Relaxed structures from a DFT study of these cases:
- a 2-atom Co cluster on TiN(111), with a full layer of F in the places of the next N
- a single Co adatom on TiN(111), with a full layer of F in the places of the next N
- a 3-atom Co cluster on TiN(111), with a full layer of F in the places of the next N
- a 4-atom Co cluster on TiN(111), with a full layer of F in the places of the next N
- a 5-atom Co cluster on TiN(111), with a full layer of F in the places of the next N
- a 6-atom Co cluster on TiN(111), with a full layer of F in the places of the next N

They can include metastable forms and reference structures, such as a clean host or a free molecule. Learned potentials proposed many of the starting structures, and made any amorphous part.

A slab (Co4F12N36O12Ti48, net moment 9.6 μB), relaxed in r2SCAN+rVV10 with the first 48 atoms held:
112
Lattice="10.3475 0 0 -5.1737 8.9612 0 0 0 27.9" pbc="T T F"
O 1.725 0 2
O 6.898 0 2
O -0.862 1.494 2
O 4.311 1.494 2
O 1.725 2.987 2
O 6.898 2.987 2
O -0.862 4.481 2
O 4.311 4.481 2
O -3.449 5.974 2
O 1.725 5.974 2
O -0.862 7.468 2
O 4.311 7.468 2
Ti 3.449 0 2.95
Ti 8.623 0 2.95
Ti 0.862 1.494 2.95
Ti 6.036 1.494 2.95
Ti -1.725 2.987 2.95
Ti 3.449 2.987 2.95
Ti 0.862 4.481 2.95
Ti 6.036 4.481 2.95
Ti -1.725 5.974 2.95
Ti 3.449 5.974 2.95
Ti -4.312 7.468 2.95
Ti 0.862 7.468 2.95
N 0 0 4.17
N 5.174 0 4.17
N 2.587 1.494 4.17
N 7.761 1.494 4.17
N 0 2.987 4.17
N 5.174 2.987 4.17
N -2.587 4.481 4.17
N 2.587 4.481 4.17
N 0 5.974 4.17
N 5.174 5.974 4.17
N -2.587 7.468 4.17
N 2.587 7.468 4.17
Ti 1.725 0 5.389
Ti 6.898 0 5.389
Ti -0.862 1.494 5.389
Ti 4.311 1.494 5.389
Ti 1.725 2.987 5.389
Ti 6.898 2.987 5.389
Ti -0.862 4.481 5.389
Ti 4.311 4.481 5.389
Ti -3.449 5.974 5.389
Ti 1.725 5.974 5.389
Ti -0.862 7.468 5.389
Ti 4.311 7.468 5.389
N 3.449 0 6.634
N 0.86 1.49 6.624
N 6.033 1.495 6.623
N -1.724 2.986 6.634
N 3.452 2.986 6.624
N 0.861 4.482 6.624
N 6.035 4.478 6.624
N -1.721 5.974 6.624
N 3.449 5.973 6.634
N -4.313 7.47 6.623
N 0.859 7.464 6.624
N 3.451 8.96 6.624
Ti 5.184 -0.001 7.872
Ti 10.345 -0.001 7.868
Ti 2.58 1.503 7.875
Ti 7.755 1.482 7.874
Ti 0.012 2.986 7.873
Ti 5.174 2.988 7.87
Ti -2.59 4.49 7.874
Ti 2.58 4.468 7.873
Ti 0.001 5.97 7.873
Ti 5.186 5.972 7.873
Ti -2.593 7.458 7.874
Ti 2.579 7.474 7.873
N 6.897 0 9.031
N 1.724 2.985 9.033
N -3.449 5.974 9.033
N 1.711 0.001 9.098
N 4.315 1.506 9.101
N 9.489 1.482 9.103
N 6.881 2.986 9.094
N -0.851 4.486 9.108
N 4.318 4.47 9.103
N 1.712 5.968 9.105
N -0.856 7.455 9.102
N 4.319 7.481 9.095
Ti 8.564 -0.001 10.178
Ti 6.062 1.442 10.178
Ti 0.895 1.527 10.171
Ti 3.4 2.981 10.175
Ti 8.599 2.983 10.158
Ti 0.889 4.441 10.173
Ti 6.066 4.529 10.18
Ti -1.782 5.974 10.178
Ti 3.46 5.989 10.158
Ti -4.28 7.419 10.178
Ti 0.892 7.518 10.179
Ti -1.725 8.959 10.171
F -0.001 0.006 11.374
F 5.168 2.99 11.374
F 0.005 5.97 11.37
F 2.593 1.477 11.454
F 7.774 1.514 11.46
F -2.573 4.455 11.46
F 5.148 5.971 11.458
F 2.6 7.439 11.461
F -2.578 7.481 11.452
F -0.017 8.958 11.451
F -0.076 2.947 11.553
F 2.65 4.537 11.558
Co 0.226 3.154 13.575
Co 2.243 4.496 13.577
Co 1.87 2.84 15.041
Co 0.553 4.867 14.982

A slab (Co4F12N36O12Ti48, net moment 7.1 μB), relaxed in r2SCAN+rVV10 with the first 48 atoms held:
112
Lattice="10.3475 0 0 -5.1737 8.9612 0 0 0 27.9" pbc="T T F"
O 1.725 0 2
O 6.898 0 2
O -0.862 1.494 2
O 4.311 1.494 2
O 1.725 2.987 2
O 6.898 2.987 2
O -0.862 4.481 2
O 4.311 4.481 2
O -3.449 5.974 2
O 1.725 5.974 2
O -0.862 7.468 2
O 4.311 7.468 2
Ti 3.449 0 2.95
Ti 8.623 0 2.95
Ti 0.862 1.494 2.95
Ti 6.036 1.494 2.95
Ti -1.725 2.987 2.95
Ti 3.449 2.987 2.95
Ti 0.862 4.481 2.95
Ti 6.036 4.481 2.95
Ti -1.725 5.974 2.95
Ti 3.449 5.974 2.95
Ti -4.312 7.468 2.95
Ti 0.862 7.468 2.95
N 0 0 4.17
N 5.174 0 4.17
N 2.587 1.494 4.17
N 7.761 1.494 4.17
N 0 2.987 4.17
N 5.174 2.987 4.17
N -2.587 4.481 4.17
N 2.587 4.481 4.17
N 0 5.974 4.17
N 5.174 5.974 4.17
N -2.587 7.468 4.17
N 2.587 7.468 4.17
Ti 1.725 0 5.389
Ti 6.898 0 5.389
Ti -0.862 1.494 5.389
Ti 4.311 1.494 5.389
Ti 1.725 2.987 5.389
Ti 6.898 2.987 5.389
Ti -0.862 4.481 5.389
Ti 4.311 4.481 5.389
Ti -3.449 5.974 5.389
Ti 1.725 5.974 5.389
Ti -0.862 7.468 5.389
Ti 4.311 7.468 5.389
N 3.448 0.003 6.624
N 0.867 1.492 6.624
N 6.036 1.493 6.636
N -1.725 2.992 6.624
N 3.449 2.982 6.624
N 0.862 4.481 6.636
N 6.041 4.483 6.624
N -1.726 5.972 6.624
N 3.445 5.977 6.624
N -4.311 7.468 6.636
N 0.865 7.468 6.624
N 3.445 8.958 6.624
Ti 10.339 0.012 7.868
Ti 2.588 1.489 7.869
Ti 7.775 1.496 7.868
Ti -0.006 2.974 7.869
Ti 5.168 3 7.868
Ti -2.585 4.484 7.869
Ti 2.601 4.479 7.868
Ti -0.004 5.982 7.87
Ti 5.165 5.962 7.869
Ti -2.578 7.468 7.871
Ti 2.582 7.467 7.869
Ti -0.005 8.953 7.871
N -0.862 1.494 9.015
N 4.311 4.481 9.015
N -0.863 7.468 8.989
N 1.745 0.006 9.119
N 4.297 1.479 9.121
N 1.739 2.961 9.097
N 6.914 3.014 9.095
N -0.876 4.495 9.121
N -3.43 5.969 9.121
N 1.719 5.995 9.119
N 4.281 7.468 9.097
N 1.719 8.941 9.121
Ti 8.651 0.066 10.178
Ti 0.792 1.483 10.178
Ti 6.056 1.528 10.154
Ti -1.682 2.93 10.178
Ti 3.493 3.044 10.178
Ti 0.882 4.45 10.154
Ti 5.965 4.489 10.178
Ti 3.476 5.908 10.178
Ti -1.679 6.053 10.202
Ti 0.771 7.468 10.202
Ti 5.999 7.469 10.154
Ti -1.679 8.882 10.202
F 2.596 1.477 11.37
F -2.577 4.497 11.37
F 2.568 7.468 11.37
F 7.74 1.506 11.471
F 0.021 2.999 11.469
F 5.195 2.976 11.47
F 2.567 4.468 11.471
F 5.173 5.999 11.469
F 5.173 8.937 11.471
F 5.278 0.179 11.593
F 0.103 5.795 11.595
F -2.794 7.467 11.594
Co -0.204 6.33 13.495
Co -2.178 7.47 13.495
Co -0.204 8.609 13.495
Co -0.862 7.469 15.326

A slab (Co4F12N36O12Ti48, net moment 5 μB), relaxed in r2SCAN+rVV10 with the first 48 atoms held:
112
Lattice="10.3475 0 0 -5.1737 8.9612 0 0 0 27.9" pbc="T T F"
O 1.725 0 2
O 6.898 0 2
O -0.862 1.494 2
O 4.311 1.494 2
O 1.725 2.987 2
O 6.898 2.987 2
O -0.862 4.481 2
O 4.311 4.481 2
O -3.449 5.974 2
O 1.725 5.974 2
O -0.862 7.468 2
O 4.311 7.468 2
Ti 3.449 0 2.95
Ti 8.623 0 2.95
Ti 0.862 1.494 2.95
Ti 6.036 1.494 2.95
Ti -1.725 2.987 2.95
Ti 3.449 2.987 2.95
Ti 0.862 4.481 2.95
Ti 6.036 4.481 2.95
Ti -1.725 5.974 2.95
Ti 3.449 5.974 2.95
Ti -4.312 7.468 2.95
Ti 0.862 7.468 2.95
N 0 0 4.17
N 5.174 0 4.17
N 2.587 1.494 4.17
N 7.761 1.494 4.17
N 0 2.987 4.17
N 5.174 2.987 4.17
N -2.587 4.481 4.17
N 2.587 4.481 4.17
N 0 5.974 4.17
N 5.174 5.974 4.17
N -2.587 7.468 4.17
N 2.587 7.468 4.17
Ti 1.725 0 5.389
Ti 6.898 0 5.389
Ti -0.862 1.494 5.389
Ti 4.311 1.494 5.389
Ti 1.725 2.987 5.389
Ti 6.898 2.987 5.389
Ti -0.862 4.481 5.389
Ti 4.311 4.481 5.389
Ti -3.449 5.974 5.389
Ti 1.725 5.974 5.389
Ti -0.862 7.468 5.389
Ti 4.311 7.468 5.389
N 8.633 0.017 6.612
N 0.868 1.5 6.627
N 6.045 1.488 6.617
N -1.722 2.995 6.627
N 3.441 2.979 6.608
N 0.866 4.487 6.616
N 6.027 4.474 6.618
N -1.728 5.963 6.608
N 3.439 5.975 6.612
N 0.868 7.459 6.612
N 6.026 7.473 6.617
N -1.726 8.95 6.618
Ti 0.004 2.994 7.838
Ti 5.148 2.958 7.837
Ti 2.616 4.457 7.846
Ti -0.035 5.988 7.846
Ti 5.161 5.975 7.831
Ti -2.6 7.431 7.837
Ti 2.609 7.506 7.841
Ti 0.007 8.951 7.831
Ti -0.005 0.022 7.869
Ti 2.615 1.484 7.862
Ti 7.782 1.501 7.869
Ti 7.738 4.501 7.862
N 1.736 5.994 9.014
N 1.704 0.034 9.069
N 9.463 1.455 9.131
N 4.262 1.55 9.088
N 1.75 2.982 9.074
N 6.938 2.986 9.069
N -0.879 4.5 9.074
N 4.29 4.452 9.087
N -3.376 5.96 9.088
N -0.876 7.434 9.087
N 4.292 7.487 9.077
N 1.751 8.954 9.077
Ti 5.991 1.467 10.083
Ti 0.886 4.522 10.138
Ti 6.018 4.494 10.1
Ti 6.035 7.415 10.083
Ti -1.704 8.952 10.1
Ti 3.402 5.992 10.211
Ti 0.901 7.435 10.211
Ti 0.8 1.61 10.266
Ti -1.593 2.991 10.266
Ti 3.4 8.877 10.4
Ti 3.345 3.088 10.453
Ti -1.585 5.934 10.453
F 7.566 1.615 11.293
F 5.327 2.967 11.287
F -2.681 7.59 11.287
F -4.971 8.853 11.293
F 5.125 0.067 11.379
F 2.554 1.321 11.36
F 7.628 4.366 11.36
F 5.256 5.965 11.379
F -0.541 2.05 11.907
Co 2.378 7.105 12.05
Co 2.397 4.811 12.171
Co 0.381 5.975 12.171
Co 0.381 3.647 12.299
F 3.263 8.638 12.433
F 3.384 3.307 12.527
F -1.415 6.077 12.527

A slab (Co4F12N36O12Ti48, net moment 10 μB), relaxed in RPBE with the first 48 atoms held:
112
Lattice="10.3475 0 0 -5.1737 8.9612 0 0 0 27.9" pbc="T T F"
O 1.725 0 2
O 6.898 0 2
O -0.862 1.494 2
O 4.311 1.494 2
O 1.725 2.987 2
O 6.898 2.987 2
O -0.862 4.481 2
O 4.311 4.481 2
O -3.449 5.974 2
O 1.725 5.974 2
O -0.862 7.468 2
O 4.311 7.468 2
Ti 3.449 0 2.95
Ti 8.623 0 2.95
Ti 0.862 1.494 2.95
Ti 6.036 1.494 2.95
Ti -1.725 2.987 2.95
Ti 3.449 2.987 2.95
Ti 0.862 4.481 2.95
Ti 6.036 4.481 2.95
Ti -1.725 5.974 2.95
Ti 3.449 5.974 2.95
Ti -4.312 7.468 2.95
Ti 0.862 7.468 2.95
N 0 0 4.17
N 5.174 0 4.17
N 2.587 1.494 4.17
N 7.761 1.494 4.17
N 0 2.987 4.17
N 5.174 2.987 4.17
N -2.587 4.481 4.17
N 2.587 4.481 4.17
N 0 5.974 4.17
N 5.174 5.974 4.17
N -2.587 7.468 4.17
N 2.587 7.468 4.17
Ti 1.725 0 5.389
Ti 6.898 0 5.389
Ti -0.862 1.494 5.389
Ti 4.311 1.494 5.389
Ti 1.725 2.987 5.389
Ti 6.898 2.987 5.389
Ti -0.862 4.481 5.389
Ti 4.311 4.481 5.389
Ti -3.449 5.974 5.389
Ti 1.725 5.974 5.389
Ti -0.862 7.468 5.389
Ti 4.311 7.468 5.389
N 3.453 0.001 6.658
N 8.623 0 6.667
N 0.862 1.496 6.658
N 6.035 1.491 6.658
N -1.722 2.987 6.658
N 3.45 2.987 6.667
N 0.861 4.479 6.658
N 6.035 4.484 6.658
N -1.724 5.974 6.667
N 3.453 5.974 6.658
N 0.861 7.47 6.658
N 6.035 7.465 6.658
Ti 0.012 0 7.923
Ti 5.175 0.001 7.926
Ti 2.582 1.485 7.925
Ti 7.755 1.503 7.925
Ti 0.002 2.987 7.924
Ti 5.186 2.987 7.92
Ti 2.581 4.491 7.922
Ti 7.755 4.471 7.923
Ti 0.011 5.974 7.926
Ti 5.175 5.975 7.929
Ti -2.593 7.478 7.92
Ti 2.58 7.458 7.92
N 1.725 0 9.111
N 6.899 2.987 9.111
N 1.725 5.974 9.111
N 6.889 0.001 9.175
N -0.857 1.502 9.178
N 4.317 1.485 9.178
N 1.715 2.987 9.176
N -0.857 4.473 9.178
N 4.316 4.49 9.178
N 6.888 5.974 9.176
N -0.856 7.476 9.177
N 4.317 7.459 9.178
Ti 0.888 1.449 10.275
Ti 6.062 1.54 10.275
Ti 3.449 2.988 10.27
Ti 8.571 2.989 10.275
Ti 6.063 4.435 10.275
Ti 0.891 4.523 10.274
Ti -1.728 5.976 10.27
Ti 3.395 5.976 10.276
Ti 0.894 7.426 10.274
Ti -4.281 7.513 10.276
Ti -1.778 8.958 10.276
Ti 3.448 8.959 10.27
F 5.175 0.001 11.522
F 0 2.986 11.52
F 5.175 5.975 11.52
F 10.333 0 11.6
F 2.595 1.506 11.6
F 7.769 1.482 11.602
F 5.16 2.987 11.601
F -2.579 4.493 11.6
F 2.596 4.468 11.601
F -0.013 5.976 11.592
F -2.578 7.455 11.604
F 2.594 7.482 11.607
Co 0.835 6.721 15.627
Co 1.127 4.578 15.812
Co -1.159 5.911 15.91
Co -0.877 3.759 15.978

A slab (Co4F12N36O12Ti48, net moment 8.4 μB), relaxed in RPBE with the first 48 atoms held:
112
Lattice="10.3475 0 0 -5.1737 8.9612 0 0 0 27.9" pbc="T T F"
O 1.725 0 2
O 6.898 0 2
O -0.862 1.494 2
O 4.311 1.494 2
O 1.725 2.987 2
O 6.898 2.987 2
O -0.862 4.481 2
O 4.311 4.481 2
O -3.449 5.974 2
O 1.725 5.974 2
O -0.862 7.468 2
O 4.311 7.468 2
Ti 3.449 0 2.95
Ti 8.623 0 2.95
Ti 0.862 1.494 2.95
Ti 6.036 1.494 2.95
Ti -1.725 2.987 2.95
Ti 3.449 2.987 2.95
Ti 0.862 4.481 2.95
Ti 6.036 4.481 2.95
Ti -1.725 5.974 2.95
Ti 3.449 5.974 2.95
Ti -4.312 7.468 2.95
Ti 0.862 7.468 2.95
N 0 0 4.17
N 5.174 0 4.17
N 2.587 1.494 4.17
N 7.761 1.494 4.17
N 0 2.987 4.17
N 5.174 2.987 4.17
N -2.587 4.481 4.17
N 2.587 4.481 4.17
N 0 5.974 4.17
N 5.174 5.974 4.17
N -2.587 7.468 4.17
N 2.587 7.468 4.17
Ti 1.725 0 5.389
Ti 6.898 0 5.389
Ti -0.862 1.494 5.389
Ti 4.311 1.494 5.389
Ti 1.725 2.987 5.389
Ti 6.898 2.987 5.389
Ti -0.862 4.481 5.389
Ti 4.311 4.481 5.389
Ti -3.449 5.974 5.389
Ti 1.725 5.974 5.389
Ti -0.862 7.468 5.389
Ti 4.311 7.468 5.389
N 3.449 0.001 6.668
N 0.861 1.491 6.658
N 6.035 1.497 6.658
N -1.724 2.987 6.669
N 3.452 2.987 6.658
N 0.861 4.483 6.66
N 6.036 4.479 6.658
N -1.72 5.975 6.658
N 3.449 5.974 6.669
N -4.314 7.471 6.658
N 0.86 7.464 6.658
N 3.451 8.96 6.658
Ti -0.002 0.002 7.924
Ti 5.186 0 7.918
Ti 2.58 1.504 7.924
Ti 7.756 1.482 7.922
Ti 0.013 2.985 7.921
Ti 5.174 2.99 7.924
Ti -2.589 4.492 7.921
Ti 2.582 4.468 7.92
Ti 0.001 5.973 7.93
Ti 5.186 5.972 7.922
Ti -2.593 7.457 7.918
Ti 2.578 7.475 7.921
N 6.898 0.001 9.099
N 1.725 2.987 9.103
N -3.449 5.975 9.099
N 1.709 0.008 9.184
N 4.313 1.511 9.184
N 9.49 1.482 9.183
N 6.889 2.987 9.18
N -0.848 4.488 9.191
N 4.32 4.471 9.183
N 1.711 5.966 9.19
N -0.856 7.456 9.178
N 4.316 7.476 9.181
Ti 8.559 0.001 10.275
Ti 6.064 1.436 10.276
Ti 0.89 1.544 10.279
Ti 3.392 2.989 10.279
Ti 8.613 2.983 10.269
Ti 0.892 4.434 10.284
Ti 6.068 4.536 10.275
Ti -1.789 5.977 10.276
Ti 3.456 5.979 10.269
Ti -4.275 7.415 10.277
Ti 0.892 7.526 10.276
Ti -1.721 8.956 10.269
F -0.002 0.003 11.522
F 5.172 2.991 11.522
F 0.003 5.97 11.514
F 5.158 0 11.611
F 2.598 1.475 11.603
F 7.768 1.51 11.62
F 7.772 4.459 11.615
F 5.156 5.976 11.62
F 2.601 7.449 11.614
F -2.578 7.481 11.612
F -0.073 2.952 11.763
F 2.651 4.53 11.765
Co 0.209 3.159 13.916
Co 2.327 4.393 13.919
Co 0.6 4.918 15.144
Co 1.919 2.659 15.178

A slab (Co5F12N36O12Ti48, net moment 11.6 μB), relaxed in r2SCAN+rVV10 with the first 48 atoms held:
113
Lattice="10.3475 0 0 -5.1737 8.9612 0 0 0 27.9" pbc="T T F"
O 1.725 0 2
O 6.898 0 2
O -0.862 1.494 2
O 4.311 1.494 2
O 1.725 2.987 2
O 6.898 2.987 2
O -0.862 4.481 2
O 4.311 4.481 2
O -3.449 5.974 2
O 1.725 5.974 2
O -0.862 7.468 2
O 4.311 7.468 2
Ti 3.449 0 2.95
Ti 8.623 0 2.95
Ti 0.862 1.494 2.95
Ti 6.036 1.494 2.95
Ti -1.725 2.987 2.95
Ti 3.449 2.987 2.95
Ti 0.862 4.481 2.95
Ti 6.036 4.481 2.95
Ti -1.725 5.974 2.95
Ti 3.449 5.974 2.95
Ti -4.312 7.468 2.95
Ti 0.862 7.468 2.95
N 0 0 4.17
N 5.174 0 4.17
N 2.587 1.494 4.17
N 7.761 1.494 4.17
N 0 2.987 4.17
N 5.174 2.987 4.17
N -2.587 4.481 4.17
N 2.587 4.481 4.17
N 0 5.974 4.17
N 5.174 5.974 4.17
N -2.587 7.468 4.17
N 2.587 7.468 4.17
Ti 1.725 0 5.389
Ti 6.898 0 5.389
Ti -0.862 1.494 5.389
Ti 4.311 1.494 5.389
Ti 1.725 2.987 5.389
Ti 6.898 2.987 5.389
Ti -0.862 4.481 5.389
Ti 4.311 4.481 5.389
Ti -3.449 5.974 5.389
Ti 1.725 5.974 5.389
Ti -0.862 7.468 5.389
Ti 4.311 7.468 5.389
N 3.448 0.003 6.624
N 0.865 1.493 6.624
N 6.036 1.493 6.636
N -1.727 2.991 6.625
N 3.447 2.984 6.624
N 0.862 4.48 6.635
N 6.041 4.481 6.624
N -1.727 5.97 6.625
N 3.447 5.977 6.624
N -4.312 7.468 6.636
N 0.865 7.468 6.623
N 3.449 8.959 6.625
Ti -0.003 0.011 7.878
Ti 2.585 1.492 7.869
Ti 7.774 1.492 7.871
Ti -0.007 2.975 7.868
Ti 5.168 2.999 7.867
Ti 2.6 4.48 7.875
Ti 7.76 4.479 7.877
Ti -0.006 5.985 7.871
Ti 5.169 5.963 7.871
Ti -2.572 7.468 7.867
Ti 2.586 7.469 7.865
Ti -0.005 8.95 7.877
N -0.86 1.491 9.02
N 4.307 4.48 9.017
N -0.859 7.47 9.02
N 1.729 0.013 9.105
N 4.294 1.484 9.106
N 1.734 2.972 9.104
N 6.907 2.998 9.108
N -0.878 4.481 9.114
N 1.734 5.987 9.1
N 6.904 5.962 9.107
N 4.296 7.473 9.107
N 1.731 8.95 9.105
Ti 8.651 0.057 10.182
Ti 0.801 1.492 10.177
Ti 6.027 1.497 10.165
Ti 8.656 2.925 10.182
Ti 3.487 3.042 10.18
Ti 0.874 4.483 10.161
Ti 5.958 4.477 10.176
Ti 3.484 5.916 10.18
Ti -1.693 6.039 10.178
Ti 0.805 7.467 10.173
Ti 6.031 7.467 10.17
Ti -1.705 8.898 10.182
F 7.746 4.483 11.325
F 2.584 1.488 11.371
F 2.587 7.472 11.37
F 5.176 0.016 11.463
F 0.059 3.013 11.515
F 5.189 2.96 11.469
F 2.566 4.479 11.46
F 0.045 5.955 11.47
F 5.19 5.999 11.465
F -5.162 8.942 11.472
F 7.684 1.466 11.574
F -2.646 7.471 11.586
Co 8.046 2.309 13.52
Co -2.305 6.626 13.531
Co -0.259 3.324 13.821
Co -0.302 5.677 14.144
Co -2.171 4.457 14.32

A slab (Co5F12N36O12Ti48, net moment 11.5 μB), relaxed in r2SCAN+rVV10 with the first 48 atoms held:
113
Lattice="10.3475 0 0 -5.1737 8.9612 0 0 0 27.9" pbc="T T F"
O 1.725 0 2
O 6.898 0 2
O -0.862 1.494 2
O 4.311 1.494 2
O 1.725 2.987 2
O 6.898 2.987 2
O -0.862 4.481 2
O 4.311 4.481 2
O -3.449 5.974 2
O 1.725 5.974 2
O -0.862 7.468 2
O 4.311 7.468 2
Ti 3.449 0 2.95
Ti 8.623 0 2.95
Ti 0.862 1.494 2.95
Ti 6.036 1.494 2.95
Ti -1.725 2.987 2.95
Ti 3.449 2.987 2.95
Ti 0.862 4.481 2.95
Ti 6.036 4.481 2.95
Ti -1.725 5.974 2.95
Ti 3.449 5.974 2.95
Ti -4.312 7.468 2.95
Ti 0.862 7.468 2.95
N 0 0 4.17
N 5.174 0 4.17
N 2.587 1.494 4.17
N 7.761 1.494 4.17
N 0 2.987 4.17
N 5.174 2.987 4.17
N -2.587 4.481 4.17
N 2.587 4.481 4.17
N 0 5.974 4.17
N 5.174 5.974 4.17
N -2.587 7.468 4.17
N 2.587 7.468 4.17
Ti 1.725 0 5.389
Ti 6.898 0 5.389
Ti -0.862 1.494 5.389
Ti 4.311 1.494 5.389
Ti 1.725 2.987 5.389
Ti 6.898 2.987 5.389
Ti -0.862 4.481 5.389
Ti 4.311 4.481 5.389
Ti -3.449 5.974 5.389
Ti 1.725 5.974 5.389
Ti -0.862 7.468 5.389
Ti 4.311 7.468 5.389
N 3.449 0 6.633
N 8.626 0 6.623
N 0.861 1.491 6.624
N 6.036 1.495 6.624
N -1.725 2.988 6.633
N 3.451 2.986 6.624
N 0.861 4.485 6.625
N 6.035 4.479 6.624
N -1.722 5.974 6.624
N 3.449 5.973 6.633
N 0.86 7.465 6.624
N 6.033 7.47 6.624
Ti 0 0.002 7.875
Ti 2.581 1.502 7.878
Ti 7.759 1.483 7.877
Ti 0.012 2.988 7.865
Ti 5.173 2.987 7.863
Ti -2.591 4.491 7.878
Ti 2.583 4.469 7.876
Ti -0.004 5.975 7.877
Ti 5.184 5.972 7.877
Ti -2.593 7.457 7.865
Ti 2.582 7.478 7.865
Ti 0.01 8.959 7.876
N 6.9 0.004 9.033
N 1.727 2.984 9.038
N 6.897 5.973 9.039
N 1.713 0.002 9.1
N 4.317 1.503 9.097
N 9.49 1.482 9.1
N 6.888 2.988 9.098
N -0.861 4.493 9.104
N 4.314 4.47 9.096
N 1.713 5.971 9.098
N -0.856 7.46 9.101
N 4.32 7.476 9.098
Ti 3.454 0.006 10.162
Ti 0.884 1.531 10.17
Ti 6.061 1.451 10.177
Ti 3.405 2.99 10.176
Ti 8.617 2.982 10.163
Ti 0.891 4.437 10.17
Ti 6.051 4.522 10.175
Ti -1.775 5.977 10.175
Ti 3.449 5.976 10.17
Ti 6.055 7.423 10.172
Ti 0.898 7.518 10.173
Ti 3.394 8.955 10.178
F 0.015 5.984 11.35
F 0.005 0 11.384
F 5.172 2.985 11.378
F 7.761 4.457 11.442
F 5.152 0.001 11.458
F 2.588 1.474 11.459
F 7.774 1.51 11.456
F 2.595 4.497 11.462
F 5.16 5.981 11.458
F 2.595 7.45 11.458
F -0.021 2.956 11.558
F -2.594 7.505 11.565
Co -1.976 7.231 13.55
Co 0.051 3.631 13.558
Co 1.255 5.389 14.427
Co -1.022 5.402 14.493
Co 0.013 7.384 14.677

A slab (Co5F12N36O12Ti48, net moment 10.4 μB), relaxed in r2SCAN+rVV10 with the first 48 atoms held:
113
Lattice="10.3475 0 0 -5.1737 8.9612 0 0 0 27.9" pbc="T T F"
O 1.725 0 2
O 6.898 0 2
O -0.862 1.494 2
O 4.311 1.494 2
O 1.725 2.987 2
O 6.898 2.987 2
O -0.862 4.481 2
O 4.311 4.481 2
O -3.449 5.974 2
O 1.725 5.974 2
O -0.862 7.468 2
O 4.311 7.468 2
Ti 3.449 0 2.95
Ti 8.623 0 2.95
Ti 0.862 1.494 2.95
Ti 6.036 1.494 2.95
Ti -1.725 2.987 2.95
Ti 3.449 2.987 2.95
Ti 0.862 4.481 2.95
Ti 6.036 4.481 2.95
Ti -1.725 5.974 2.95
Ti 3.449 5.974 2.95
Ti -4.312 7.468 2.95
Ti 0.862 7.468 2.95
N 0 0 4.17
N 5.174 0 4.17
N 2.587 1.494 4.17
N 7.761 1.494 4.17
N 0 2.987 4.17
N 5.174 2.987 4.17
N -2.587 4.481 4.17
N 2.587 4.481 4.17
N 0 5.974 4.17
N 5.174 5.974 4.17
N -2.587 7.468 4.17
N 2.587 7.468 4.17
Ti 1.725 0 5.389
Ti 6.898 0 5.389
Ti -0.862 1.494 5.389
Ti 4.311 1.494 5.389
Ti 1.725 2.987 5.389
Ti 6.898 2.987 5.389
Ti -0.862 4.481 5.389
Ti 4.311 4.481 5.389
Ti -3.449 5.974 5.389
Ti 1.725 5.974 5.389
Ti -0.862 7.468 5.389
Ti 4.311 7.468 5.389
N 3.454 -0.001 6.624
N 8.623 -0.001 6.636
N 0.862 1.498 6.623
N 6.035 1.49 6.624
N -1.721 2.988 6.624
N 3.449 2.988 6.636
N 0.861 4.478 6.624
N 6.033 4.483 6.623
N -1.724 5.974 6.636
N 3.452 5.975 6.624
N 0.861 7.47 6.624
N 6.033 7.465 6.624
Ti 0.014 0.001 7.87
Ti 2.58 1.482 7.871
Ti 7.754 1.505 7.871
Ti 0.002 2.989 7.869
Ti 5.188 2.987 7.87
Ti 2.58 4.491 7.871
Ti 7.752 4.468 7.869
Ti 0.012 5.975 7.873
Ti 5.172 5.974 7.87
Ti -2.594 7.48 7.87
Ti 2.579 7.457 7.873
Ti 0.002 8.958 7.87
N 1.724 0 9.019
N 6.899 2.987 9.019
N 1.725 5.976 9.005
N -0.85 1.515 9.098
N 4.323 1.474 9.099
N 1.71 2.996 9.113
N -0.849 4.472 9.112
N 4.311 4.497 9.113
N 6.873 5.974 9.096
N -0.846 7.475 9.116
N 4.312 7.451 9.114
N 1.71 8.951 9.116
Ti 8.638 0.025 10.158
Ti 0.902 1.437 10.179
Ti 6.075 1.551 10.178
Ti 3.461 2.966 10.16
Ti 8.554 2.991 10.18
Ti 6.067 4.419 10.179
Ti 0.899 4.546 10.186
Ti -1.755 5.973 10.156
Ti 3.376 5.972 10.187
Ti 0.899 7.402 10.195
Ti -4.279 7.529 10.18
Ti -1.794 8.956 10.179
F 5.175 0 11.359
F 0.009 3 11.37
F 5.163 5.974 11.365
F 10.324 0.006 11.465
F 2.604 1.512 11.466
F 7.779 1.472 11.468
F 5.151 2.98 11.464
F -2.58 4.504 11.466
F -2.576 7.441 11.469
F 2.65 4.375 11.566
F -0.148 5.947 11.554
F 2.68 7.575 11.565
Co 2.226 4.966 13.52
Co 0.184 6.184 13.598
Co 2.284 7.294 13.559
Co 0.517 8.075 14.794
Co 1.636 6.106 15.392
